Relaxed surfaces of GeCrW (I4/mmm)

Miller indices refer to the conventional cell with roughly a = 3.0 Å, c = 19.8 Å. A slab's termination, or an adsorbate's site, needn't be the most stable one. Unless it was free, the lattice is the bulk crystal's, which may come from another functional.

A (001) slab (4 Cr, 4 Ge and 4 W atoms, net moment 0.6 μB), relaxed in r2SCAN:
12
Lattice="3.0557 0 0 0 3.0557 0 0 0 31.845" pbc="T T F"
Ge 1.528 1.528 7.319
Cr 0 0 8.759
W 1.528 1.528 10.197
W 0 0 11.837
Cr 1.528 1.528 13.3
Ge 0 0 14.682
Ge 0 0 17.163
Cr 1.528 1.528 18.545
W 0 0 20.008
W 1.528 1.528 21.648
Cr 0 0 23.086
Ge 1.528 1.528 24.526
